Relaxed surfaces of FeCrTeO6 (P42nm)

Miller indices refer to the conventional cell with roughly a = 4.6 Å, c = 9.1 Å. A slab's termination, or an adsorbate's site, needn't be the most stable one. Unless it was free, the lattice is the bulk crystal's, which may come from another functional.

A (110) slab with OH added as an adsorbate (6 Cr, 6 Fe, 1 H, 37 O and 6 Te atoms, net moment 17 μB), relaxed in RPBE with the first 33 atoms held:
56
Lattice="6.6493 0 0 0 9.1373 0 0 0 23.5945" pbc="T T F"
O 0 4.551 5.953
O 0 7.535 5.951
O 0 1.699 6.067
Cr 0 3.039 7.043
Te 3.325 1.53 7.108
O 2.058 6.13 7.122
O 4.591 6.13 7.122
O 1.968 3.161 7.162
O 4.681 3.161 7.162
Te 0 6.081 7.176
O 2.06 8.99 7.201
O 4.59 8.99 7.201
Fe 0 9.061 7.201
Fe 3.325 4.592 7.355
Cr 3.325 7.61 7.441
O 0 4.603 8.485
O 0 1.53 8.572
O 0 7.524 8.583
O 3.325 1.557 9.118
O 3.325 4.537 9.316
O 3.325 7.582 9.273
Fe 3.325 0.138 10.547
Te 0 1.527 10.547
O 1.32 3 10.547
Cr 3.325 2.972 10.547
O 5.33 3 10.547
Fe 0 4.595 10.547
O 1.361 6.098 10.547
Te 3.325 6.056 10.547
O 5.288 6.098 10.547
Cr 0 7.602 10.547
O 1.265 9.124 10.547
O 5.384 9.124 10.547
O 3.324 4.509 11.76
O 3.335 7.526 11.807
O 3.327 1.567 11.958
O 0.005 1.531 12.53
O 6.623 7.511 12.485
O 6.605 4.581 12.601
Fe 3.317 4.579 13.702
O 2.058 8.927 13.711
Fe 6.628 9.044 13.827
O 1.921 3.206 13.906
O 2.013 6.065 13.931
O 4.587 6.092 13.902
Te 6.619 6.061 13.883
O 4.603 9.065 13.899
Te 3.354 1.508 13.961
O 4.639 3.092 13.968
Cr 3.267 7.602 14.015
Cr 0.078 3.027 14.077
O 0.062 1.692 15.035
O 6.615 4.535 15.132
O 0.012 7.521 15.104
O 3.243 7.662 15.804
H 2.407 7.28 16.141

A (110) slab (6 Cr, 6 Fe, 36 O and 6 Te atoms, net moment 16 μB), relaxed in RPBE with the first 33 atoms held:
54
Lattice="6.6493 0 0 0 9.1373 0 0 0 23.5945" pbc="T T F"
O 0 4.551 5.953
O 0 7.535 5.951
O 0 1.699 6.067
Cr 0 3.039 7.043
Te 3.325 1.53 7.108
O 2.058 6.13 7.122
O 4.591 6.13 7.122
O 1.968 3.161 7.162
O 4.681 3.161 7.162
Te 0 6.081 7.176
O 2.06 8.99 7.201
O 4.59 8.99 7.201
Fe 0 9.061 7.201
Fe 3.325 4.592 7.355
Cr 3.325 7.61 7.441
O 0 4.603 8.485
O 0 1.53 8.572
O 0 7.524 8.583
O 3.325 1.557 9.118
O 3.325 4.537 9.316
O 3.325 7.582 9.273
Fe 3.325 0.138 10.547
Te 0 1.527 10.547
O 1.32 3 10.547
Cr 3.325 2.972 10.547
O 5.33 3 10.547
Fe 0 4.595 10.547
O 1.361 6.098 10.547
Te 3.325 6.056 10.547
O 5.288 6.098 10.547
Cr 0 7.602 10.547
O 1.265 9.124 10.547
O 5.384 9.124 10.547
O 3.325 4.536 11.779
O 3.332 7.582 11.823
O 3.321 1.556 11.976
O 0.006 1.528 12.522
O 6.64 7.525 12.51
O 6.632 4.602 12.612
Fe 3.327 4.59 13.74
Cr 3.318 7.607 13.656
O 4.67 3.143 13.942
O 1.957 3.179 13.927
Te 6.644 6.08 13.921
O 2.06 8.973 13.891
O 4.589 9.01 13.901
Fe 0.003 9.061 13.887
Te 3.337 1.527 13.985
O 2.052 6.126 13.959
O 4.584 6.134 13.984
Cr 0.03 3.042 14.052
O 0.013 1.704 15.029
O 6.646 4.553 15.147
O 6.645 7.535 15.141
